Relaxed point defects in ZnO2 (Pa-3)

Each is one defect in a periodic cell, named by the atoms that it adds and removes. Nearby atoms may have rearranged, and its site needn't be the most stable one. Unless it was free, the lattice is the bulk crystal's, which may come from another functional.

One interstitial H atom (HO64Zn32, charge +1), loosely relaxed in r2SCAN:
97
Lattice="9.7453 0 0 0 9.7453 0 0 0 9.7453" pbc="T T T"
Zn 4.88 0.001 0.001
Zn 9.741 0.008 -0.001
O 4.399 2.012 0.426
O 9.339 2.019 0.447
O 2.857 4.437 0.419
O 7.738 4.44 0.429
O 4.426 6.894 0.436
O 9.319 6.89 0.435
O 7.738 9.323 0.437
O 2.856 9.395 0.496
H 2.867 1.497 1.556
O 2.14 2.002 2.009
O 6.882 1.989 1.99
O 0.435 4.404 2.003
O 5.306 4.439 1.996
O 1.993 6.851 1.991
O 6.888 6.883 2
O 0.438 9.323 2.012
O 5.274 9.32 2.011
Zn 4.954 2.444 2.448
Zn 9.625 2.452 2.437
Zn 2.435 4.886 2.429
Zn 7.305 4.885 2.434
Zn 4.906 7.297 2.438
Zn 9.727 7.295 2.437
Zn 7.304 9.731 2.438
Zn 2.389 9.48 2.572
O 4.384 0.433 2.847
O 9.33 0.449 2.866
O 2.916 2.888 2.891
O 7.69 2.873 2.874
O 4.443 5.291 2.86
O 9.321 5.274 2.859
O 2.889 7.614 2.9
O 7.741 7.74 2.869
O 2.003 0.417 4.443
O 6.876 0.432 4.436
O 0.436 2.85 4.403
O 5.305 2.861 4.446
O 1.994 5.294 4.432
O 6.88 5.305 4.44
O 0.437 7.741 4.434
O 5.295 7.741 4.443
Zn 9.735 0 4.884
Zn 2.434 2.432 4.891
Zn 7.306 2.437 4.887
Zn 4.874 4.875 4.874
Zn 9.741 4.87 4.874
Zn 2.436 7.273 4.925
Zn 7.307 7.307 4.881
Zn 4.875 9.743 4.878
O 4.439 1.997 5.295
O 9.319 2.009 5.283
O 2.861 4.438 5.289
O 7.74 4.441 5.299
O 4.446 6.877 5.313
O 9.321 6.883 5.299
O 2.865 9.302 5.303
O 7.733 9.315 5.299
O 1.992 1.997 6.854
O 6.884 2.002 6.881
O 0.433 4.438 6.88
O 5.304 4.449 6.881
O 1.996 6.902 6.906
O 6.88 6.885 6.883
O 0.436 9.322 6.889
O 5.293 9.324 6.891
Zn 4.899 2.438 7.297
Zn 9.724 2.435 7.296
Zn 2.434 4.922 7.284
Zn 7.306 4.882 7.306
Zn 4.881 7.315 7.312
Zn 9.733 7.314 7.312
Zn 2.436 9.744 7.319
Zn 7.305 9.741 7.312
O 2.886 2.902 7.626
O 9.314 0.439 7.742
O 7.734 2.87 7.742
O 4.437 5.307 7.738
O 9.313 5.303 7.734
O 7.739 7.746 7.742
O 4.432 0.44 7.751
O 2.868 7.758 7.756
O 6.879 0.441 9.323
O 0.424 2.883 9.309
O 5.273 2.873 9.319
O 2.001 5.31 9.31
O 6.879 5.307 9.317
O 5.294 7.746 9.318
O 0.437 7.752 9.323
O 2.002 0.499 9.356
Zn 2.426 2.555 9.507
Zn 7.306 2.442 9.733
Zn 4.874 4.889 9.744
Zn 9.739 4.889 9.744
Zn 2.435 7.329 9.741
Zn 7.308 7.316 9.738

One interstitial H atom (HO64Zn32, charge -1), loosely relaxed in r2SCAN:
97
Lattice="9.7453 0 0 0 9.7453 0 0 0 9.7453" pbc="T T T"
Zn 2.443 2.461 0.01
Zn 4.872 4.88 0.012
Zn 9.742 4.851 0
Zn 2.438 7.3 0.008
Zn 7.299 7.304 0.001
O 9.23 1.978 0.35
O 4.432 2.009 0.429
O 2.861 4.444 0.424
O 7.736 4.445 0.423
O 4.444 6.891 0.424
O 9.301 6.856 0.422
O 2.849 9.284 0.377
O 7.706 9.313 0.419
H 1.123 1.103 1.172
O 1.692 1.692 1.703
O 6.828 2.023 2.016
O 0.43 4.448 2.006
O 5.349 4.521 1.987
O 2.02 6.835 2.02
O 6.89 6.886 1.999
O 0.351 9.242 1.968
O 5.312 9.317 1.996
Zn 7.304 0.014 2.439
Zn 7.309 4.876 2.44
Zn 0 7.282 2.44
Zn 4.88 7.35 2.436
Zn 2.488 0.008 2.464
Zn 0.001 2.473 2.463
Zn 4.793 2.508 2.487
Zn 2.492 4.797 2.498
O 9.284 0.387 2.847
O 7.741 2.861 2.847
O 4.457 0.432 2.865
O 9.305 5.301 2.867
O 4.54 5.415 2.856
O 2.852 7.749 2.856
O 7.74 7.747 2.864
O 3.104 3.107 3.1
O 2.008 0.433 4.436
O 6.887 0.429 4.444
O 0.427 2.867 4.443
O 6.88 5.303 4.449
O 0.428 7.739 4.44
O 5.411 2.864 4.537
O 1.991 5.351 4.515
O 5.31 7.767 4.456
Zn 9.744 -0.001 4.84
Zn 2.501 2.496 4.79
Zn 4.819 4.824 4.814
Zn 4.88 0.019 4.877
Zn 7.347 2.441 4.875
Zn 0.016 4.876 4.878
Zn 2.443 7.31 4.872
Zn 7.303 7.306 4.862
O 4.516 1.996 5.346
O 9.314 2 5.303
O 7.763 4.462 5.306
O 4.451 6.885 5.297
O 9.308 6.885 5.3
O 2.868 9.308 5.29
O 7.742 9.308 5.301
O 2.861 4.543 5.409
O 2.022 2.021 6.829
O 0.423 9.304 6.845
O 6.883 2.004 6.886
O 0.425 4.446 6.887
O 5.3 4.455 6.877
O 2 6.89 6.881
O 6.881 6.885 6.878
O 5.301 9.31 6.882
Zn 2.442 0.002 7.271
Zn 7.299 0.006 7.297
Zn 0.011 2.439 7.295
Zn 4.871 2.448 7.308
Zn 2.44 4.878 7.347
Zn 7.303 4.87 7.3
Zn 0.003 7.302 7.297
Zn 4.865 7.304 7.301
O 4.442 0.43 7.736
O 9.309 0.425 7.699
O 2.855 2.851 7.748
O 7.743 2.87 7.736
O 9.305 5.306 7.74
O 2.866 7.741 7.741
O 7.741 7.745 7.739
O 4.459 5.313 7.759
O 1.973 0.351 9.23
O 6.848 0.424 9.301
O 0.377 2.853 9.281
O 5.289 2.868 9.305
O 1.996 5.308 9.313
O 6.881 5.306 9.305
O 0.422 7.709 9.307
O 5.303 7.745 9.303
Zn 4.844 0.001 9.742
Zn 7.269 2.442 9.743
Zn 9.67 9.676 9.661

Cu in place of one Zn atom (CuO64Zn31, charge -1), loosely relaxed in r2SCAN:
96
Lattice="9.7453 0 0 0 9.7453 0 0 0 9.7453" pbc="T T T"
Zn 2.427 7.33 0.001
Zn 7.328 7.324 0.001
Cu 9.737 9.734 0.018
O 4.441 2.021 0.431
O 9.312 2.05 0.431
O 2.876 4.437 0.428
O 7.726 4.433 0.427
O 9.312 6.821 0.433
O 4.443 6.871 0.428
O 2.923 9.31 0.431
O 7.698 9.311 0.432
O 2.013 2.01 2.009
O 6.874 2.01 2.013
O 0.434 4.441 2.016
O 5.304 4.441 2.008
O 2.016 6.872 2.009
O 6.875 6.871 2.009
O 5.312 9.314 2.017
O 0.441 9.304 2.062
Zn 7.331 0.002 2.421
Zn 4.872 2.431 2.431
Zn 9.744 2.418 2.415
Zn 2.434 4.87 2.428
Zn 7.315 4.871 2.429
Zn 4.874 7.313 2.427
Zn 9.744 7.319 2.414
Zn 2.426 9.742 2.416
O 4.437 0.43 2.87
O 9.31 0.435 2.925
O 2.872 2.871 2.869
O 7.734 2.872 2.871
O 4.442 5.303 2.864
O 9.315 5.303 2.871
O 2.875 7.732 2.87
O 7.734 7.731 2.869
O 2.021 0.433 4.439
O 6.871 0.43 4.439
O 0.431 2.872 4.431
O 5.305 2.868 4.437
O 2.013 5.304 4.439
O 6.878 5.305 4.439
O 0.43 7.722 4.432
O 5.305 7.734 4.438
Zn 0.001 0 4.871
Zn 4.873 0 4.87
Zn 2.432 2.434 4.868
Zn 7.316 2.43 4.871
Zn 0.002 4.871 4.868
Zn 4.874 4.872 4.869
Zn 2.432 7.315 4.869
Zn 7.315 7.311 4.873
O 4.443 2.011 5.3
O 9.317 2.023 5.308
O 2.869 4.441 5.3
O 7.735 4.442 5.299
O 4.443 6.877 5.301
O 9.315 6.87 5.308
O 2.876 9.315 5.301
O 7.725 9.311 5.301
O 0.435 9.311 6.819
O 2.013 2.014 6.869
O 6.871 2.013 6.87
O 0.43 4.442 6.866
O 5.305 4.441 6.873
O 2.015 6.873 6.869
O 6.875 6.872 6.872
O 5.309 9.314 6.869
Zn 7.322 0.002 7.325
Zn 0.002 2.423 7.329
Zn 4.872 2.43 7.312
Zn 2.43 4.873 7.311
Zn 7.312 4.873 7.312
Zn 0.003 7.328 7.318
Zn 4.875 7.314 7.308
Zn 2.413 9.744 7.32
O 4.432 0.43 7.72
O 9.306 0.439 7.682
O 2.873 2.874 7.728
O 7.729 2.872 7.732
O 4.443 5.303 7.729
O 9.312 5.305 7.72
O 2.873 7.735 7.728
O 7.734 7.733 7.733
O 2.051 0.438 9.307
O 6.816 0.44 9.305
O 0.441 2.931 9.301
O 5.305 2.874 9.312
O 2.024 5.314 9.313
O 6.873 5.31 9.313
O 0.442 7.683 9.302
O 5.306 7.725 9.309
Zn 4.872 0.001 9.741
Zn 2.418 2.425 9.74
Zn 7.325 2.414 9.743
Zn 0.002 4.873 9.74
Zn 4.874 4.872 9.74

Cu in place of one Zn atom (CuO64Zn31, charge -3, atomic moments summing to 1.9 μB), relaxed in r2SCAN:
96
Lattice="9.7453 0 0 0 9.7453 0 0 0 9.7453" pbc="T T T"
Zn 4.878 0.002 0.014
Zn 7.386 2.397 0
Zn 2.486 7.349 0
Cu 9.671 9.723 0.014
O 4.412 2.026 0.439
O 7.765 4.433 0.414
O 2.891 4.487 0.436
O 4.45 6.871 0.436
O 2.914 9.333 0.448
O 9.414 6.878 0.461
O 9.177 1.732 0.562
O 7.617 9.32 0.562
O 2.014 2.013 2.001
O 6.83 2.002 2.041
O 0.444 4.427 1.993
O 5.288 4.439 1.985
O 2.004 6.884 2.009
O 6.892 6.878 1.969
O 5.278 9.326 2.033
O 0.422 9.299 2.076
Zn 2.417 0.004 2.436
Zn 4.866 2.448 2.445
Zn 9.725 2.389 2.355
Zn 2.446 4.886 2.428
Zn 7.32 4.854 2.367
Zn 4.883 7.304 2.417
Zn 9.724 7.311 2.441
Zn 7.306 0.002 2.481
O 9.33 5.298 2.844
O 4.411 0.442 2.882
O 7.73 2.845 2.87
O 2.866 2.876 2.867
O 4.456 5.301 2.872
O 7.713 7.702 2.908
O 2.862 7.754 2.854
O 9.318 0.393 2.959
O 6.899 5.178 4.295
O 6.872 0.433 4.449
O 2.004 0.452 4.443
O 0.434 2.855 4.398
O 1.996 5.301 4.416
O 0.423 7.748 4.431
O 5.208 7.765 4.381
O 5.303 2.874 4.453
Zn 9.735 4.873 4.832
Zn 9.736 0.017 4.925
Zn 7.312 2.418 4.884
Zn 2.44 2.459 4.872
Zn 2.371 7.327 4.871
Zn 4.866 9.738 4.885
Zn 4.96 4.959 4.958
Zn 7.261 7.262 4.951
O 7.761 4.381 5.205
O 4.298 6.904 5.18
O 4.439 1.989 5.284
O 9.335 2.036 5.316
O 2.873 4.465 5.283
O 9.318 6.881 5.297
O 2.857 9.332 5.302
O 7.724 9.303 5.308
O 6.515 6.516 6.514
O 2.049 2.007 6.844
O 0.442 4.495 6.805
O 6.907 1.954 6.897
O 5.196 4.306 6.893
O 1.965 6.904 6.906
O 5.314 9.316 6.877
O 0.492 9.391 6.865
Zn 2.448 0.002 7.326
Zn 4.896 2.375 7.322
Zn 2.41 4.869 7.309
Zn 7.276 4.95 7.252
Zn 4.952 7.259 7.265
Zn 9.67 7.374 7.347
Zn 0.035 2.498 7.372
Zn 7.373 9.66 7.381
O 4.442 0.421 7.739
O 9.434 0.544 7.732
O 2.915 2.869 7.687
O 7.716 2.903 7.723
O 9.314 5.331 7.68
O 2.913 7.732 7.712
O 4.386 5.209 7.753
O 8.018 7.999 7.992
O 0.599 3.066 9.164
O 2.052 0.432 9.319
O 5.329 2.848 9.342
O 6.886 5.299 9.314
O 2.07 5.375 9.314
O 5.291 7.731 9.301
O 6.817 0.436 9.401
O 0.522 7.836 9.452
Zn 7.361 7.336 9.634
Zn 2.374 2.451 9.704
Zn 0.041 4.863 9.693
Zn 4.886 4.86 9.726

Cu in place of one Zn atom (CuO64Zn31, charge -2, atomic moments summing to 2.7 μB), relaxed in r2SCAN:
96
Lattice="9.7453 0 0 0 9.7453 0 0 0 9.7453" pbc="T T T"
Zn 2.485 7.377 0.041
Zn 7.372 7.382 0.023
O 4.388 2.066 0.424
O 9.273 2.068 0.425
O 2.85 4.416 0.421
O 7.722 4.416 0.417
O 4.51 6.815 0.44
O 9.378 6.811 0.438
O 3.093 9.166 0.576
O 8.031 9.169 0.573
O 2.007 2.012 2.014
O 6.88 2.014 2.005
O 0.435 4.435 2.019
O 5.31 4.434 2.018
O 6.891 6.869 2.034
O 2.018 6.858 2.05
O 0.5 9.307 2.095
O 5.378 9.307 2.068
Zn 4.87 2.43 2.416
Zn 9.742 2.428 2.416
Zn 2.438 4.871 2.423
Zn 7.312 4.875 2.416
Zn 0.001 7.327 2.427
Zn 4.875 7.322 2.427
Zn 2.494 9.721 2.364
Zn 7.377 9.735 2.358
O 4.498 0.435 2.894
O 9.361 0.437 2.911
O 2.867 2.878 2.869
O 7.738 2.879 2.863
O 4.445 5.298 2.868
O 9.315 5.3 2.868
O 2.889 7.682 2.931
O 7.756 7.695 2.92
O 2.026 0.422 4.419
O 6.889 0.422 4.418
O 0.428 2.879 4.423
O 5.297 2.878 4.423
O 2.008 5.298 4.443
O 6.879 5.304 4.436
O 5.301 7.727 4.449
O 0.429 7.723 4.451
Zn 7.309 2.431 4.843
Zn 0.001 -0.001 4.87
Zn 4.874 -0.001 4.87
Zn 2.435 2.429 4.852
Zn 0.001 4.872 4.869
Zn 4.874 4.873 4.869
Zn 2.438 7.314 4.895
Zn 7.311 7.318 4.887
O 4.445 2.018 5.29
O 9.318 2.021 5.289
O 2.869 4.441 5.305
O 7.739 4.446 5.297
O 4.449 6.866 5.316
O 9.319 6.865 5.317
O 2.859 9.323 5.322
O 7.722 9.323 5.322
O 1.991 2.05 6.819
O 6.858 2.062 6.808
O 0.387 9.308 6.828
O 5.249 9.311 6.846
O 0.431 4.444 6.871
O 5.301 4.445 6.871
O 2.008 6.867 6.875
O 6.879 6.867 6.87
Zn 4.872 2.42 7.313
Zn 9.744 2.416 7.314
Zn 2.433 4.871 7.323
Zn 7.307 4.875 7.318
Zn 0.004 7.318 7.323
Zn 4.876 7.315 7.323
Zn 2.371 0.011 7.383
Zn 7.252 0.023 7.38
O 9.248 0.437 7.647
O 4.369 0.437 7.673
O 2.856 2.876 7.705
O 7.729 2.887 7.688
O 4.436 5.31 7.72
O 9.312 5.309 7.72
O 2.866 7.732 7.733
O 7.739 7.732 7.725
O 1.717 0.576 9.169
O 6.655 0.58 9.166
O 0.369 2.933 9.301
O 5.236 2.928 9.3
O 2.025 5.329 9.323
O 6.897 5.328 9.319
O 0.475 7.676 9.315
O 5.357 7.677 9.315
Cu 0.001 -0.001 9.744
Zn 4.874 -0.001 9.743
Zn 2.373 2.364 9.714
Zn 7.263 2.368 9.696
Zn 0.001 4.872 9.742
Zn 4.874 4.872 9.741

Cu in place of one Zn atom (CuO128Zn63, charge +1, atomic moments summing to 1.9 μB), relaxed in r2SCAN:
192
Lattice="9.7453 9.7453 0 9.7453 0 -9.7453 0 9.7453 -9.7453" pbc="T T T"
O 10.153 9.339 -17.54
O 11.749 11.749 -17.487
O 15.049 14.187 -17.486
O 16.627 16.631 -17.492
Zn 9.749 12.189 -17.044
O 9.322 10.172 -16.658
O 12.61 12.61 -16.626
O 14.189 15.048 -16.625
O 17.487 17.492 -16.63
O 10.175 7.747 -15.053
O 11.746 10.173 -15.054
O 6.88 10.178 -15.048
O 10.177 12.611 -15.046
O 15.047 12.611 -15.047
O 11.749 15.049 -15.048
O 16.625 15.049 -15.048
O 15.048 17.486 -15.048
Zn 7.306 7.308 -14.615
Zn 9.745 9.746 -14.613
Zn 12.184 12.184 -14.613
Zn 14.618 14.618 -14.617
O 9.316 6.883 -14.194
O 7.743 9.317 -14.191
O 12.608 9.316 -14.191
O 9.316 11.745 -14.193
O 14.187 11.749 -14.187
O 12.611 14.19 -14.188
O 17.487 14.189 -14.188
O 14.188 16.625 -14.187
O 10.178 4.442 -12.61
O 6.88 6.88 -12.611
O 11.75 6.881 -12.611
O 5.295 9.316 -12.607
O 10.176 9.315 -12.614
O 15.047 9.313 -12.61
O 6.88 11.75 -12.61
O 16.631 11.745 -12.609
O 11.75 11.751 -12.611
O 10.175 14.191 -12.607
O 15.049 14.187 -12.611
O 11.744 16.627 -12.605
Zn 7.308 4.876 -12.184
Zn 4.876 7.306 -12.182
Zn 9.744 7.31 -12.18
Zn 7.311 9.744 -12.18
Zn 12.18 9.746 -12.179
Zn 9.745 12.179 -12.179
Zn 14.614 12.184 -12.184
Zn 12.184 14.614 -12.183
O 7.74 7.74 -11.75
O 12.611 7.741 -11.75
O 9.316 10.175 -11.754
O 9.317 5.299 -11.748
O 4.437 10.175 -11.744
O 14.193 10.175 -11.745
O 7.74 12.611 -11.75
O 12.61 12.611 -11.749
O 17.492 12.606 -11.749
O 14.188 15.048 -11.75
O 9.318 15.055 -11.747
O 12.606 17.487 -11.744
O 10.172 2.832 -10.169
O 6.883 5.295 -10.175
O 11.745 5.297 -10.174
O 5.299 7.743 -10.174
O 10.174 7.737 -10.175
O 15.055 7.745 -10.173
O 6.877 10.176 -10.176
O 11.753 10.175 -10.175
O 16.66 10.169 -10.172
O 5.3 12.607 -10.174
O 10.176 12.613 -10.176
O 15.048 12.61 -10.178
O 6.88 15.046 -10.177
O 11.743 15.054 -10.175
O 10.149 17.544 -10.152
O 1.946 10.152 -10.15
Zn 12.19 2.447 -9.742
Zn 4.873 4.873 -9.745
Zn 9.746 4.878 -9.746
Zn 2.447 7.3 -9.743
Zn 7.31 7.311 -9.747
Zn 12.179 7.311 -9.746
Zn 4.878 9.745 -9.745
Zn 9.745 9.745 -9.745
Zn 14.612 9.746 -9.746
Zn 7.312 12.179 -9.745
Zn 12.181 12.18 -9.744
Zn 17.044 12.191 -9.748
Zn 9.745 14.612 -9.745
O 9.341 1.947 -9.338
O 7.747 4.437 -9.315
O 12.611 4.445 -9.314
O 4.443 6.881 -9.312
O 9.315 6.877 -9.315
O 14.191 6.884 -9.316
O 2.831 9.322 -9.318
O 7.737 9.316 -9.316
O 12.613 9.315 -9.315
O 17.545 9.339 -9.341
O 4.436 11.746 -9.318
O 14.192 11.748 -9.316
O 9.316 11.753 -9.316
O 7.746 14.193 -9.316
O 12.608 14.196 -9.316
O 9.318 16.659 -9.322
O 6.885 2.004 -7.747
O 5.302 4.443 -7.741
O 10.173 4.436 -7.744
O 1.999 6.885 -7.741
O 6.881 6.88 -7.741
O 11.751 6.88 -7.741
O 5.297 9.316 -7.745
O 10.175 9.316 -7.736
O 15.054 9.315 -7.747
O 6.88 11.75 -7.74
O 11.75 11.751 -7.74
O 10.174 14.191 -7.742
Zn 7.3 0.002 -7.299
Zn 4.869 2.439 -7.308
Zn 2.438 4.869 -7.307
Zn 7.306 4.877 -7.307
Zn 12.184 4.877 -7.307
Zn -0.002 7.299 -7.3
Zn 4.876 7.307 -7.306
Zn 9.745 7.312 -7.311
Zn 14.614 7.307 -7.307
Zn 2.447 9.749 -7.301
Zn 7.311 9.745 -7.312
Zn 12.18 9.747 -7.311
Zn 4.877 12.183 -7.307
Zn 9.747 12.18 -7.311
Zn 7.306 14.614 -7.307
O 7.746 2.863 -6.886
O 4.442 5.303 -6.88
O 9.316 5.3 -6.884
O 2.86 7.746 -6.882
O 7.741 7.74 -6.88
O 12.611 7.741 -6.881
O 4.444 10.178 -6.881
O 9.315 10.176 -6.877
O 14.195 10.175 -6.884
O 7.741 12.609 -6.879
O 12.611 12.611 -6.88
O 9.313 15.049 -6.881
O 5.303 2.866 -5.304
O 2.004 5.302 -5.302
O 6.879 5.301 -5.302
O 5.303 7.741 -5.304
O 10.175 7.745 -5.298
O 6.883 10.175 -5.3
O 11.748 10.174 -5.3
O 10.175 12.608 -5.296
Zn 4.873 0 -4.873
Zn 2.439 2.437 -4.876
Zn 7.307 2.439 -4.869
Zn 0 4.873 -4.873
Zn 4.872 4.872 -4.873
Zn 9.745 4.873 -4.873
Zn 2.439 7.307 -4.869
Zn 7.307 7.307 -4.877
Zn 12.184 7.306 -4.876
Zn 4.873 9.745 -4.873
Zn 9.746 9.744 -4.878
Zn 7.307 12.184 -4.876
O 4.443 2.004 -4.443
O 2.866 4.442 -4.442
O 7.742 4.442 -4.442
O 4.443 6.879 -4.444
O 9.314 6.88 -4.445
O 7.745 9.318 -4.437
O 12.61 9.313 -4.443
O 9.316 11.744 -4.438
O 2.004 1.999 -2.861
O 5.301 4.443 -2.865
O 6.881 6.881 -2.864
O 10.169 9.318 -2.833
Zn 0.002 2.446 -2.446
Zn 4.877 2.438 -2.439
Zn 2.439 4.876 -2.438
Zn 7.307 4.868 -2.438
Zn 4.868 7.307 -2.438
Zn 9.742 7.301 -2.447
Zn 7.299 9.742 -2.444
Zn 12.191 9.743 -2.446
O 2.863 2.859 -1.999
O 4.442 5.304 -2.004
O 7.742 7.741 -2.003
O 9.338 10.151 -1.95
Cu 0 0 0
Zn 4.873 4.873 0
Zn 7.301 7.299 -0.003

Cu in place of one Zn atom (CuO128Zn63, atomic moments summing to 1 μB), relaxed in r2SCAN:
192
Lattice="9.7453 9.7453 0 9.7453 0 -9.7453 0 9.7453 -9.7453" pbc="T T T"
O 10.161 9.331 -17.541
O 11.753 11.751 -17.485
O 15.049 14.187 -17.484
O 16.628 16.629 -17.491
Zn 14.619 17.053 -17.055
O 9.319 10.171 -16.647
O 12.613 12.611 -16.625
O 14.188 15.048 -16.624
O 17.489 17.488 -16.63
O 10.176 7.743 -15.059
O 6.879 10.174 -15.05
O 11.749 10.173 -15.055
O 10.175 12.609 -15.055
O 15.048 12.611 -15.048
O 11.752 15.048 -15.048
O 16.623 15.049 -15.05
O 15.05 17.486 -15.05
Zn 7.31 7.309 -14.62
Zn 9.745 9.745 -14.622
Zn 12.181 12.182 -14.619
Zn 14.618 14.618 -14.618
Zn 12.182 17.054 -14.617
O 9.317 6.883 -14.196
O 7.742 9.315 -14.191
O 12.61 9.316 -14.192
O 9.317 11.745 -14.195
O 14.188 11.75 -14.187
O 12.613 14.187 -14.188
O 17.484 14.188 -14.19
O 14.191 16.624 -14.189
O 10.175 4.447 -12.614
O 6.878 6.883 -12.614
O 11.753 6.882 -12.613
O 5.294 9.317 -12.608
O 10.176 9.314 -12.615
O 15.051 9.315 -12.611
O 6.876 11.748 -12.614
O 11.754 11.747 -12.614
O 16.628 11.748 -12.613
O 10.177 14.178 -12.618
O 15.049 14.187 -12.613
O 11.757 16.622 -12.618
Zn 9.745 2.439 -12.168
Zn 7.308 4.874 -12.182
Zn 4.871 7.308 -12.181
Zn 9.746 7.31 -12.183
Zn 7.307 9.745 -12.183
Zn 12.183 9.746 -12.183
Zn 9.745 12.179 -12.184
Zn 14.619 12.182 -12.181
Zn 7.309 14.616 -12.181
Zn 12.181 14.617 -12.181
Zn 9.746 17.047 -12.173
O 9.313 5.31 -11.758
O 7.738 7.742 -11.753
O 12.614 7.742 -11.753
O 9.315 10.174 -11.754
O 7.737 12.606 -11.753
O 12.613 12.608 -11.752
O 17.486 12.614 -11.756
O 9.311 15.031 -11.757
O 14.188 15.047 -11.752
O 12.613 17.485 -11.754
O 4.432 10.176 -11.746
O 14.194 10.174 -11.746
O 10.178 2.913 -10.179
O 6.869 5.317 -10.179
O 11.759 5.313 -10.177
O 5.294 7.745 -10.173
O 10.176 7.744 -10.176
O 15.061 7.742 -10.172
O 1.942 10.157 -10.154
O 6.875 10.176 -10.175
O 11.754 10.174 -10.175
O 16.651 10.171 -10.172
O 5.295 12.607 -10.175
O 10.175 12.606 -10.175
O 15.055 12.609 -10.176
O 6.877 15.042 -10.174
O 11.759 15.031 -10.172
O 10.194 17.392 -10.191
Zn 7.317 2.443 -9.744
Zn 12.166 2.439 -9.743
Zn 4.873 4.872 -9.745
Zn 9.744 4.883 -9.743
Zn 7.307 7.311 -9.745
Zn 12.183 7.31 -9.745
Zn 4.868 9.746 -9.744
Zn 9.745 9.745 -9.745
Zn 14.623 9.745 -9.746
Zn 7.307 12.18 -9.745
Zn 12.184 12.179 -9.745
Zn 9.747 14.607 -9.747
Zn 12.174 17.047 -9.746
Zn 7.324 17.051 -9.747
O 9.297 2.097 -9.299
O 12.614 4.447 -9.316
O 7.732 4.459 -9.318
O 4.436 6.881 -9.314
O 9.316 6.884 -9.315
O 14.195 6.883 -9.315
O 2.839 9.318 -9.318
O 7.736 9.316 -9.315
O 12.616 9.314 -9.315
O 17.548 9.332 -9.336
O 4.43 11.748 -9.318
O 9.315 11.746 -9.314
O 14.196 11.745 -9.317
O 7.732 14.177 -9.313
O 12.621 14.172 -9.311
O 9.312 16.577 -9.311
O 6.877 2.005 -7.736
O 5.302 4.443 -7.738
O 10.18 4.459 -7.733
O 2.005 6.876 -7.734
O 6.877 6.882 -7.738
O 11.754 6.883 -7.737
O 5.297 9.316 -7.744
O 10.175 9.315 -7.736
O 15.058 9.314 -7.744
O 6.876 11.748 -7.737
O 11.752 11.748 -7.737
O 10.178 14.179 -7.732
Zn 7.315 0.003 -7.313
Zn 4.874 2.437 -7.309
Zn 9.744 2.443 -7.317
Zn 2.437 4.87 -7.309
Zn 7.309 4.873 -7.31
Zn 12.181 4.874 -7.309
Zn 4.871 7.308 -7.309
Zn 9.745 7.311 -7.307
Zn 2.433 9.745 -7.312
Zn 7.308 9.744 -7.308
Zn 12.184 9.745 -7.307
Zn 4.871 12.181 -7.309
Zn 9.745 12.18 -7.307
Zn 7.309 14.617 -7.31
Zn 9.746 17.051 -7.322
O 7.733 2.868 -6.872
O 4.441 5.303 -6.878
O 9.314 5.312 -6.872
O 2.863 7.743 -6.878
O 7.737 7.742 -6.876
O 12.615 7.742 -6.876
O 4.44 10.175 -6.879
O 9.315 10.176 -6.876
O 14.196 10.173 -6.883
O 7.737 12.608 -6.877
O 12.613 12.607 -6.876
O 9.315 15.042 -6.876
O 5.299 2.866 -5.301
O 2.006 5.301 -5.301
O 6.878 5.303 -5.302
O 5.302 7.74 -5.303
O 10.174 7.745 -5.295
O 6.88 10.174 -5.299
O 11.748 10.174 -5.299
O 10.173 12.607 -5.294
Zn 4.872 0 -4.872
Zn 2.435 2.436 -4.87
Zn 7.308 2.436 -4.874
Zn 0 4.872 -4.872
Zn 4.873 4.872 -4.873
Zn 9.745 4.872 -4.872
Zn 2.436 7.309 -4.873
Zn 7.309 7.308 -4.871
Zn 4.873 9.745 -4.872
Zn 9.745 9.745 -4.868
Zn 7.309 12.181 -4.872
O 4.44 2.004 -4.44
O 2.867 4.441 -4.44
O 7.739 4.442 -4.443
O 4.442 6.878 -4.443
O 9.316 6.881 -4.436
O 7.742 9.317 -4.435
O 12.611 9.316 -4.44
O 9.315 11.747 -4.431
O 2.001 2.002 -2.86
O 5.303 4.442 -2.866
O 6.878 6.879 -2.865
O 10.171 9.319 -2.843
Zn 4.871 2.437 -2.435
Zn 2.436 4.873 -2.435
Zn 4.874 7.309 -2.436
Zn 7.313 9.746 -2.432
Zn 12.176 9.742 -2.432
O 2.863 2.861 -1.999
O 4.442 5.303 -2.007
O 7.738 7.739 -2.005
O 9.33 10.159 -1.949
Cu 0 -0.001 0
Zn 4.873 4.872 0
